Relaxed structures: P-3m1 Ta2C(0001) on F-43m BP(111)B

4 cells of Ta2C(0001) on 4 of BP(111)B, with [2-1-10] along [10-1]; the film is strained by +3.2% and +3.2% in the plane and −1.9% along its normal. The learned potential PET-MAD placed the film on the substrate, for up to three pairs of terminations. DFT then relaxed up to 6 Å on each side of the interface, with the rest of the substrate held and the rest of the film rigid, and the same atoms of each slab alone.

The interface (36 B, 12 C, 36 P and 24 Ta atoms), relaxed in r2SCAN+rVV10:
108
Lattice="6.4021 0 0 -3.201 5.5444 0 0 0 50.4" pbc="T T F"
B 0.001 0.061 7.306
B -1.555 2.751 7.305
B 1.553 2.755 7.305
P 1.666 0.895 7.484
P 4.736 0.891 7.485
P 3.201 3.703 7.536
P -0.001 3.779 7.481
B 1.612 0.921 9.524
B 4.798 0.921 9.525
B 0.004 3.706 9.523
B 3.204 3.699 9.577
P 0.004 1.849 10.169
P 3.204 1.844 10.185
P -1.592 4.624 10.184
P 1.598 4.625 10.185
B 0 1.848 12.142
B 3.201 1.848 12.142
B -1.601 4.62 12.142
B 1.601 4.62 12.142
P 0 0 12.796
P 3.201 0 12.796
P -1.601 2.772 12.796
P 1.601 2.772 12.796
B 0 0 14.756
B 3.201 0 14.756
B -1.6 2.772 14.756
B 1.601 2.772 14.756
P 1.601 0.924 15.409
P 4.802 0.924 15.409
P 0 3.696 15.409
P 3.201 3.696 15.409
B 1.601 0.924 17.369
B 4.802 0.924 17.369
B 0 3.696 17.369
B 3.201 3.696 17.369
P 0 1.848 18.023
P 3.201 1.848 18.023
P -1.601 4.62 18.023
P 1.601 4.62 18.023
B 0 1.848 19.983
B 3.201 1.848 19.983
B -1.601 4.62 19.983
B 1.601 4.62 19.983
P 0 0 20.636
P 3.201 0 20.636
P -1.6 2.772 20.636
P 1.601 2.772 20.636
B 0 0 22.597
B 3.201 0 22.597
B -1.601 2.772 22.597
B 1.601 2.772 22.597
P 1.601 0.924 23.25
P 4.802 0.924 23.25
P 0 3.696 23.25
P 3.201 3.696 23.25
B 1.599 0.923 25.209
B 4.801 0.928 25.211
B -0.005 3.693 25.211
B 3.204 3.693 25.211
P 0 1.847 25.869
P 3.199 1.847 25.867
P -1.602 4.62 25.868
P 1.598 4.619 25.856
B -0.034 1.865 27.826
B 3.232 1.866 27.824
B -1.603 4.581 27.825
B 1.599 4.619 27.782
P 0.054 0.029 28.568
P 3.141 0.032 28.567
P 1.6 2.705 28.568
P 4.8 2.77 28.574
B 1.588 4.62 29.568
Ta 1.593 2.797 31.123
Ta 4.793 2.77 31.136
Ta 0.016 5.528 31.123
Ta 3.17 5.528 31.123
C 1.591 0.923 32.336
C 4.792 0.927 32.346
C -0.013 3.692 32.347
C 3.196 3.692 32.347
Ta -0.008 1.845 33.556
Ta 3.182 1.846 33.555
Ta -1.615 4.627 33.554
Ta 1.586 4.622 33.566
Ta 1.599 2.766 35.998
Ta 4.8 2.766 35.998
Ta -0.002 5.538 35.998
Ta 3.199 5.538 35.998
C 1.599 0.918 37.209
C 4.8 0.918 37.209
C -0.002 3.69 37.209
C 3.199 3.69 37.209
Ta -0.002 1.841 38.42
Ta 3.199 1.841 38.42
Ta -1.603 4.614 38.42
Ta 1.599 4.614 38.42
Ta -1.598 2.77 40.837
Ta 1.603 2.77 40.837
Ta -3.199 5.542 40.837
Ta 0.002 5.542 40.837
C 1.602 0.922 42.017
C 4.803 0.922 42.017
C 0.002 3.694 42.017
C 3.203 3.694 42.017
Ta -0.002 1.845 43.214
Ta 3.199 1.845 43.214
Ta -1.603 4.617 43.214
Ta 1.599 4.617 43.214

The strained slab of P-3m1 Ta2C(0001) alone (12 C and 24 Ta atoms), relaxed in r2SCAN+rVV10:
36
Lattice="6.4021 0 0 -3.201 5.5444 0 0 0 25.6" pbc="T T F"
Ta 1.576 2.769 6.762
Ta 4.777 2.769 6.762
Ta -0.024 5.542 6.762
Ta 3.177 5.542 6.762
C 1.577 0.92 7.931
C 4.779 0.92 7.931
C -0.023 3.692 7.931
C 3.178 3.692 7.931
Ta -0.024 1.845 9.15
Ta 3.177 1.845 9.15
Ta -1.624 4.617 9.15
Ta 1.577 4.617 9.15
Ta 1.584 2.765 11.589
Ta 4.785 2.765 11.589
Ta -0.017 5.537 11.589
Ta 3.184 5.537 11.589
C 1.584 0.917 12.8
C 4.785 0.917 12.8
C -0.017 3.689 12.8
C 3.184 3.689 12.8
Ta -0.017 1.84 14.011
Ta 3.184 1.84 14.011
Ta -1.617 4.613 14.011
Ta 1.584 4.613 14.011
Ta 1.588 2.769 16.428
Ta 4.789 2.769 16.428
Ta -0.013 5.541 16.428
Ta 3.189 5.541 16.428
C 1.587 0.921 17.608
C 4.788 0.921 17.608
C -0.013 3.693 17.608
C 3.188 3.693 17.608
Ta -0.017 1.844 18.805
Ta 3.184 1.844 18.805
Ta -1.617 4.616 18.805
Ta 1.584 4.616 18.805

The interface (36 B, 12 C, 36 P and 24 Ta atoms), relaxed in r2SCAN+rVV10:
108
Lattice="6.4021 0 0 -3.201 5.5444 0 0 0 50.4" pbc="T T F"
P 1.612 4.647 6.801
B 4.804 0.757 8.198
B 0.177 3.83 8.195
B 3.059 3.818 8.187
B 1.6 0.954 8.488
P -0.013 1.893 8.679
P 3.226 1.886 8.682
P -1.586 4.637 8.664
P 1.617 4.649 9.185
B -0.015 1.879 10.783
B 3.204 1.881 10.784
B -1.616 4.62 10.752
B 1.603 4.63 11.041
P -1.609 2.798 11.446
P 0.017 0.033 11.487
P 3.171 0.026 11.471
P 1.598 2.768 11.494
B 0 0 13.444
B 3.201 0 13.444
B -1.6 2.772 13.444
B 1.601 2.772 13.444
P 1.601 0.924 14.097
P 4.802 0.924 14.097
P 0 3.696 14.097
P 3.201 3.696 14.097
B 1.601 0.924 16.057
B 4.802 0.924 16.057
B 0 3.696 16.057
B 3.201 3.696 16.057
P 0 1.848 16.711
P 3.201 1.848 16.711
P -1.601 4.62 16.711
P 1.601 4.62 16.711
B 0 1.848 18.671
B 3.201 1.848 18.671
B -1.601 4.62 18.671
B 1.601 4.62 18.671
P 0 0 19.324
P 3.201 0 19.324
P -1.6 2.772 19.324
P 1.601 2.772 19.324
B 0 0 21.285
B 3.201 0 21.285
B -1.601 2.772 21.285
B 1.601 2.772 21.285
P 1.601 0.924 21.938
P 4.802 0.924 21.938
P 0 3.696 21.938
P 3.201 3.696 21.938
B 1.601 0.924 23.898
B 4.802 0.924 23.898
B 0 3.696 23.898
B 3.201 3.696 23.898
P 0 1.848 24.551
P 3.201 1.848 24.551
P -1.601 4.62 24.551
P 1.601 4.62 24.551
B 3.202 1.847 26.535
B 0 1.85 26.508
B -1.598 4.618 26.508
B 1.598 4.619 26.508
P -3.2 5.543 27.131
P -1.577 2.785 27.19
P 1.578 2.785 27.188
P -0.001 5.517 27.19
B 3.201 0.019 29.109
B 6.401 0 29.057
B 1.625 2.757 29.106
B 4.785 2.763 29.109
P 1.612 0.93 29.711
P 4.788 0.931 29.709
P 3.201 3.683 29.711
Ta 3.2 0.003 31.534
Ta 1.609 2.766 31.537
Ta 4.798 2.77 31.534
Ta -3.2 5.543 31.593
C 3.202 1.847 32.739
C 0 1.856 32.778
C -1.593 4.615 32.78
C 1.593 4.616 32.778
Ta 1.598 0.923 33.94
Ta 4.8 0.924 33.941
Ta -0.002 3.696 33.924
Ta 3.2 3.697 33.94
Ta -1.597 2.769 36.37
Ta 1.604 2.769 36.37
Ta -3.198 5.542 36.37
Ta 0.003 5.542 36.37
C 0.003 1.845 37.581
C 3.204 1.845 37.581
C -1.597 4.617 37.581
C 1.604 4.617 37.581
Ta 1.604 0.921 38.793
Ta 4.805 0.921 38.793
Ta 0.004 3.693 38.793
Ta 3.205 3.693 38.793
Ta 0.002 0.003 41.21
Ta 3.203 0.003 41.21
Ta -1.598 2.775 41.21
Ta 1.603 2.775 41.21
C 0.002 1.85 42.389
C 3.203 1.85 42.389
C -1.599 4.622 42.389
C 1.602 4.622 42.389
Ta 1.601 0.922 43.586
Ta 4.802 0.922 43.586
Ta 0.001 3.694 43.586
Ta 3.202 3.694 43.586
